Relaxed point defects in HoPt3 (Pm-3m)

Each is one defect in a periodic cell, named by the atoms that it adds and removes. Nearby atoms may have rearranged, and its site needn't be the most stable one. Unless it was free, the lattice is the bulk crystal's, which may come from another functional.

One Ho vacancy (Ho11Pt36), relaxed in r2SCAN:
47
Lattice="4.0762 8.1523 4.0762 4.0762 4.0762 -8.1523 -8.1523 4.0762 4.0762" pbc="T T T"
Pt 2.096 4.076 -6.172
Pt 4.077 6.049 -6.18
Pt 2.038 2.038 -4.076
Ho 0.001 4.076 -4.077
Pt 2.045 6.113 -4.089
Ho -0.003 8.15 -4.079
Ho 4.103 8.152 -4.103
Pt 6.18 10.256 -4.077
Pt -2.097 8.149 -2.097
Pt 0 1.98 -1.978
Pt -2.038 4.076 -2.038
Pt 2.034 4.069 -2.036
Pt -0.008 6.117 -2.043
Pt 4.076 6.114 -2.038
Pt 2.046 8.152 -2.046
Pt -0.008 10.181 -2.038
Pt 4.089 10.191 -2.045
Pt 2.036 12.236 -2.034
Pt -1.978 1.98 0
Ho -4.077 4.076 0.001
Ho -0.001 4.077 -0.001
Pt -2.043 6.117 -0.008
Pt 2.038 6.124 0.008
Ho -4.079 8.15 -0.003
Ho 0 8.152 0
Ho 4.079 8.155 0.003
Pt -2.038 10.181 -0.008
Pt 2.043 10.187 0.008
Ho 0.001 12.228 0.001
Pt 1.978 14.324 0
Pt -4.076 2.038 2.038
Pt -2.036 4.069 2.034
Pt 2.038 4.076 2.038
Pt -4.089 6.113 2.045
Pt 0.008 6.124 2.038
Pt -2.046 8.152 2.046
Pt 0.008 10.187 2.043
Pt -2.034 12.236 2.036
Pt 0 14.324 1.978
Pt -6.172 4.076 2.096
Pt 2.097 8.156 2.097
Pt -6.18 6.049 4.077
Pt -2.038 6.114 4.076
Ho -4.103 8.152 4.103
Ho 0.003 8.155 4.079
Pt -2.045 10.191 4.089
Pt -4.077 10.256 6.18

One Pt vacancy (Ho12Pt35), relaxed in r2SCAN:
47
Lattice="4.0762 8.1523 4.0762 4.0762 4.0762 -8.1523 -8.1523 4.0762 4.0762" pbc="T T T"
Ho 4.074 4.153 -8.072
Ho 4.078 8.075 -4.157
Pt 2.039 2.064 -4.095
Pt -2.047 6.14 -4.053
Pt 2.001 6.108 -4.101
Ho 0 8.152 -4.076
Pt 6.114 10.19 -4.076
Pt 4.071 6.112 -2.062
Pt 2.044 8.124 -2.059
Pt 4.06 10.139 -2.069
Pt 0.005 2.04 -2.014
Pt -2.027 4.065 -2.004
Pt 2.038 4.076 -2.038
Pt -4.078 6.137 -2.039
Pt 0.001 6.059 -1.988
Pt -2.002 8.174 -2.033
Pt 0.014 10.188 -2.042
Pt -1.996 12.211 -2.036
Pt 2.038 12.228 -2.038
Pt 6.072 12.246 -2.04
Ho -4.08 8.227 -0.079
Pt -2.067 2.039 0.035
Pt -2.038 6.114 0
Pt 2.037 6.089 0.018
Ho 0.023 8.139 0.007
Ho 4.076 8.152 0
Pt -2.009 10.19 -0.035
Pt 2.038 10.181 0.002
Ho 0.019 12.24 0.01
Ho 4.054 12.215 0.004
Ho 0.004 4.001 0.079
Pt -2.074 4.054 2.033
Pt 0.002 6.091 2.039
Pt -4.077 6.17 1.988
Pt -2.05 8.163 2.004
Pt 0 10.19 2.038
Pt -2.053 12.22 2.009
Pt -6.12 4.105 2.059
Pt 2.053 8.16 2.067
Pt -6.077 6.121 4.101
Pt -2.029 6.088 4.053
Ho -0.019 8.141 4.066
Ho -4.054 8.165 4.072
Pt -2.038 10.199 4.074
Ho -0.023 12.242 4.069
Pt -4.06 10.242 6.145
Pt -0.014 10.192 6.118
